Relaxed crystal structures

YC12I (P3), relaxed in r2SCAN+rVV10:
{"group": "P3", "cell": {"a": 4.273, "c": 10.88}, "sites": [["C", "3d", 0.3325, -0.0004, 0.153], ["C", "3d", 0.6671, -0.0004, 0.1528], ["C", "3d", 0.3333, 0, 0.8492], ["C", "1a", 0, 0, 0.8488], ["C", "1b", "1/3", "2/3", 0.8498], ["C", "1c", "2/3", "1/3", 0.849], ["Y", "1a", 0, 0, 0.3507], ["I", "1b", "1/3", "2/3", 0.5226]]}

YC7I2 (C2/m), relaxed in r2SCAN+rVV10:
{"group": "C2/m", "cell": {"a": 17.259, "b": 4.269, "c": 9.548, "beta": 99.78}, "sites": [["C", "4g", 0, 0.3349, 0], ["C", "8j", 0.0717, 0.1661, 0.0095], ["C", "8j", 0.1443, 0.333, 0.0157], ["C", "8j", 0.2149, 0.1655, 0.0076], ["Y", "4i", 0.1698, 0, 0.2623], ["I", "4i", 0.0619, 0.5, 0.354], ["I", "4i", 0.2996, 0.5, 0.356]]}

YC7I2 (C2/m), relaxed in r2SCAN+rVV10:
{"group": "C2/m", "cell": {"a": 17.3, "b": 4.274, "c": 11.582, "beta": 125.7}, "sites": [["C", "4g", 0, 0.3323, 0], ["C", "8j", 0.0738, 0.1669, 0.0022], ["C", "8j", 0.1454, 0.3348, 0.0031], ["C", "8j", 0.2152, 0.1674, 0.0013], ["Y", "4i", 0.0966, 0, 0.2487], ["I", "4i", 0.0205, 0.5, 0.3486], ["I", "4i", 0.2557, 0.5, 0.3576]]}

YC7I2 (C2/m), relaxed in r2SCAN+rVV10:
{"group": "C2/m", "cell": {"a": 17.224, "b": 4.269, "c": 10.803, "beta": 119.97}, "sites": [["C", "4g", 0, 0.3352, 0], ["C", "8j", 0.075, 0.1658, 0.0133], ["C", "8j", 0.1492, 0.3331, 0.0198], ["C", "8j", 0.2173, 0.1653, 0.0095], ["Y", "4i", 0.2331, 0, 0.2676], ["I", "4i", 0.1418, 0.5, 0.3651], ["I", "4i", 0.3778, 0.5, 0.3452]]}

YC7I2 (C2/m), relaxed in r2SCAN:
{"group": "C2/m", "cell": {"a": 17.243, "b": 4.271, "c": 11.056, "beta": 119.06}, "sites": [["C", "4g", 0, 0.3351, 0], ["C", "8j", 0.0748, 0.1659, 0.0129], ["C", "8j", 0.1489, 0.3331, 0.0191], ["C", "8j", 0.2171, 0.1653, 0.009], ["Y", "4i", 0.2296, 0, 0.2594], ["I", "4i", 0.1422, 0.5, 0.3609], ["I", "4i", 0.3745, 0.5, 0.3423]]}

Y3Mn5Ni10 (P6mm), relaxed in r2SCAN+rVV10:
{"group": "P6mm", "cell": {"a": 4.986, "c": 11.928}, "sites": [["Y", "1a", 0, 0, 0.995], ["Y", "1a", 0, 0, 0.3748], ["Y", "1a", 0, 0, 0.6815], ["Mn", "2b", "1/3", "2/3", 0.0097], ["Mn", "3c", 0.5, 0, 0.192], ["Ni", "2b", "1/3", "2/3", 0.359], ["Ni", "3c", 0.5, 0, 0.5238], ["Ni", "2b", "1/3", "2/3", 0.6828], ["Ni", "3c", 0.5, 0, 0.8444]]}
